Relaxed crystal structures

MgSb2I2 (P-3m1), relaxed in r2SCAN+rVV10:
{"group": "P-3m1", "cell": {"a": 4.12, "c": 12.012}, "sites": [["Mg", "1a", 0, 0, 0], ["I", "2d", "1/3", "2/3", 0.14], ["Sb", "2d", "1/3", "2/3", 0.5668]]}

SrSn2Sb2 (P-3m1), relaxed in r2SCAN+rVV10:
{"group": "P-3m1", "cell": {"a": 4.398, "c": 10.201}, "sites": [["Sr", "1a", 0, 0, 0], ["Sb", "2d", "1/3", "2/3", 0.2114], ["Sn", "2d", "1/3", "2/3", 0.6403]]}
